Relaxed structures from a DFT study of ZrCp(NMe2)3 adsorbed on bare anatase TiO2(101)

They can include metastable forms and reference structures, such as a clean host or a free molecule. Learned potentials proposed many of the starting structures, and made any amorphous part.

A slab (C11H23N3O160Ti80Zr), relaxed in r2SCAN+rVV10 with the first 60 atoms held:
278
Lattice="15.2732 0 0 -6.3596 12.6643 0 0 0 37" pbc="T T F"
O 1.022 1.132 5
O 8.659 1.132 5
O -1.777 3.665 5
O 5.859 3.665 5
O 3.06 6.198 5
O 10.697 6.198 5
O 0.261 8.731 5
O 7.897 8.731 5
O -2.538 11.264 5
O 5.098 11.264 5
O 3.832 1.424 5.66
O 11.469 1.424 5.66
O 1.033 3.957 5.66
O 8.669 3.957 5.66
O -1.767 6.49 5.66
O 5.87 6.49 5.66
O 3.071 9.023 5.66
O 10.707 9.023 5.66
O 0.272 11.556 5.66
O 7.908 11.556 5.66
Ti 2.092 2.314 5.878
Ti 9.729 2.314 5.878
Ti -0.707 4.847 5.878
Ti 6.929 4.847 5.878
Ti -3.506 7.38 5.878
Ti 4.13 7.38 5.878
Ti 1.331 9.913 5.878
Ti 8.968 9.913 5.878
Ti -1.468 12.445 5.878
Ti 6.168 12.445 5.878
Ti 0.23 0.257 6.408
Ti 7.866 0.257 6.408
O 6.208 1.238 6.402
O 13.845 1.238 6.402
Ti 5.067 2.79 6.408
Ti 12.704 2.79 6.408
O 3.409 3.77 6.402
O 11.046 3.77 6.402
Ti 2.268 5.323 6.408
Ti 9.905 5.323 6.408
O 0.61 6.303 6.402
O 8.247 6.303 6.402
Ti -0.531 7.856 6.408
Ti 7.105 7.856 6.408
O -2.189 8.836 6.402
O 5.447 8.836 6.402
Ti -3.331 10.389 6.408
Ti 4.306 10.389 6.408
O -4.988 11.369 6.402
O 2.648 11.369 6.402
O 1.455 1.611 7.378
O 9.092 1.611 7.378
O -1.344 4.144 7.378
O 6.293 4.144 7.378
O 3.494 6.676 7.378
O 11.13 6.676 7.378
O 0.694 9.209 7.378
O 8.331 9.209 7.378
O -2.105 11.742 7.378
O 5.532 11.742 7.378
O 4.784 2.471 8.447
O 12.419 2.474 8.448
O 1.984 5.007 8.446
O 9.62 5.004 8.447
O 6.822 7.538 8.445
O 4.016 10.075 8.447
O 8.859 12.605 8.445
O -0.814 7.541 8.451
O -3.613 10.074 8.451
O 1.217 12.597 8.469
Ti 1.119 1.237 9.32
Ti 8.733 1.212 9.321
Ti -1.684 3.768 9.321
Ti 5.96 3.768 9.319
Ti 3.158 6.304 9.319
Ti 10.79 6.297 9.319
Ti 0.354 8.84 9.323
Ti 7.993 8.837 9.319
Ti -2.436 11.367 9.319
Ti 5.192 11.371 9.32
O 2.786 0.265 9.383
O 10.415 0.262 9.389
O -0.014 2.8 9.383
O 7.619 2.791 9.387
O 4.822 5.331 9.382
O 12.46 5.332 9.386
O 2.022 7.867 9.384
O 9.661 7.865 9.386
O -0.776 10.398 9.392
O 6.859 10.397 9.381
O 5.192 0.109 9.933
O 12.825 0.112 9.918
O 2.392 2.644 9.926
O 10.028 2.643 9.919
O -0.407 5.18 9.92
O 7.23 5.174 9.92
O -3.207 7.71 9.921
O 4.43 7.711 9.92
O 1.626 10.243 9.943
O 9.268 10.244 9.92
Ti 4.047 1.66 9.983
Ti 11.674 1.665 9.985
Ti 1.245 4.197 9.982
Ti 8.889 4.182 9.989
Ti -1.552 6.73 9.988
Ti 6.087 6.723 9.982
Ti -4.352 9.257 9.986
Ti 3.284 9.259 9.984
Ti 8.12 11.794 9.98
Ti 0.479 11.786 10.053
O 0.401 0.448 10.84
O 5.243 2.981 10.843
O 12.876 2.982 10.844
O 2.443 5.516 10.842
O 10.079 5.508 10.841
O 7.276 8.049 10.841
O 4.483 10.578 10.844
O 8.035 0.444 10.864
O -0.367 8.061 10.851
O -3.141 10.578 10.852
O 3.777 1.333 11.944
O 0.958 3.89 11.944
O 5.8 6.411 11.945
O 2.999 8.948 11.946
O 10.645 8.951 11.943
O 7.839 11.478 11.946
O 11.398 1.346 11.95
O 8.601 3.871 11.953
O -1.829 6.417 11.953
O 0.184 11.474 12.022
Ti 0.12 0.136 12.802
Ti 7.725 0.095 12.83
Ti 4.97 2.666 12.801
Ti 12.59 2.663 12.809
Ti 2.164 5.202 12.802
Ti 9.79 5.19 12.804
Ti -0.643 7.748 12.812
Ti 6.992 7.735 12.803
Ti -3.418 10.272 12.798
Ti 4.197 10.274 12.801
O 6.61 1.672 12.892
O 14.246 1.682 12.871
O 3.814 4.216 12.866
O 11.451 4.215 12.873
O 8.65 6.747 12.858
O 1.014 6.758 12.862
O -1.782 9.288 12.924
O 5.848 9.28 12.877
O -4.575 11.816 12.864
O 3.049 11.813 12.874
O 1.383 1.538 13.375
O 9.022 1.529 13.418
O -1.419 4.062 13.412
O 6.223 4.057 13.405
O 3.422 6.596 13.408
O 11.059 6.594 13.391
Ti 9.919 8.148 13.449
O 0.614 9.132 13.449
O 8.258 9.128 13.401
O 5.458 11.661 13.407
Ti 3.046 0.56 13.459
Ti 10.671 0.564 13.472
Ti 0.248 3.095 13.462
Ti 7.896 3.073 13.489
Ti -2.551 5.627 13.467
Ti 5.092 5.618 13.466
Ti 2.283 8.154 13.46
Ti 7.124 10.694 13.47
O -2.179 11.653 13.484
Ti -0.522 10.673 13.667
O 4.221 1.862 14.338
O 11.853 1.855 14.348
O 1.424 4.387 14.339
O 9.063 4.389 14.345
O 6.27 6.912 14.339
O -4.173 9.441 14.335
O 3.452 9.463 14.344
O 8.301 11.988 14.341
O -1.381 6.929 14.353
O 0.699 11.984 14.41
O 10.347 0.178 15.418
O 2.658 0.255 15.389
O -0.079 2.708 15.408
O 7.558 2.72 15.431
O 4.757 5.251 15.409
O 12.382 5.273 15.412
O 1.94 7.784 15.39
O 9.602 7.778 15.39
O 6.794 10.319 15.416
O -0.792 10.337 15.599
Ti 3.949 1.547 16.347
Ti 3.2 9.133 16.348
Ti -4.432 9.172 16.313
O 5.603 0.562 16.366
O 13.227 0.561 16.381
Ti 11.569 1.54 16.384
O 2.796 3.093 16.386
O 10.439 3.098 16.391
Ti 1.145 4.062 16.374
Ti 8.776 4.08 16.384
O 0.007 5.63 16.366
O 7.649 5.637 16.381
Ti -1.641 6.611 16.378
Ti 5.995 6.605 16.377
O 4.86 8.161 16.355
O 9.663 10.693 16.383
Ti 0.355 11.644 16.442
Ti 8.005 11.675 16.387
O -2.754 8.185 16.471
O 2.028 10.67 16.474
Ti -0.729 2.017 16.907
Ti 6.926 2.005 16.947
Ti 4.125 4.548 16.907
Ti 11.753 4.553 16.904
Ti 1.338 7.061 16.886
Ti 8.977 7.1 16.903
Ti 6.159 9.61 16.913
Ti 3.347 12.147 16.918
Ti -4.299 12.168 16.874
O -3.208 10.56 16.971
O 0.321 0.375 17.148
O 7.992 0.385 17.143
O 5.171 2.909 17.116
O 12.81 2.904 17.132
O 2.376 5.426 17.131
O 10.025 5.45 17.142
O 7.225 7.973 17.14
O 4.418 10.492 17.136
O -0.393 7.956 17.23
Ti -1.535 9.55 17.283
O 2.464 8.197 17.749
O 3.163 0.646 17.769
O 10.786 0.658 17.798
O 0.341 3.203 17.786
O 7.996 3.227 17.797
O -2.42 5.708 17.784
O 5.192 5.733 17.786
O 10.049 8.29 17.756
O 7.221 10.8 17.798
O -0.377 10.928 18.021
H 5.395 0.631 18.651
H -4.2 9.921 19.12
H 6.702 1.767 19.21
H 2.399 10.004 19.167
N -2.129 9.444 19.31
H -3.242 7.635 19.373
C 5.86 1.103 19.513
H -3.149 11.304 19.509
H -1.497 7.433 19.561
H 0.79 7.903 19.552
C -3.317 10.235 19.684
C -2.34 8.075 19.809
H 5.113 1.79 19.942
C 1.877 9.771 20.078
C 1.032 8.658 20.279
N 6.306 0.119 20.448
Zr -0.442 10.737 20.37
H -3.531 10.098 20.745
H -2.46 8.091 20.9
H 3.981 0.147 21.308
C 1.905 10.518 21.276
H 7.791 1.299 21.39
H 2.454 11.434 21.431
C 6.858 0.765 21.623
C 0.526 8.723 21.592
H 6.153 1.507 22.027
H -0.144 8.006 22.039
N -1.68 10.954 22.049
H -3.602 11.851 22.149
C -2.536 12.127 22.141
C 1.069 9.875 22.213
H 7.059 0.046 22.416
H 4.014 0.012 23.075
H -1.345 9.22 23.21
H -3.022 9.766 23.172
C -1.973 10.106 23.183
H 0.867 10.21 23.218
H -1.837 10.649 24.132
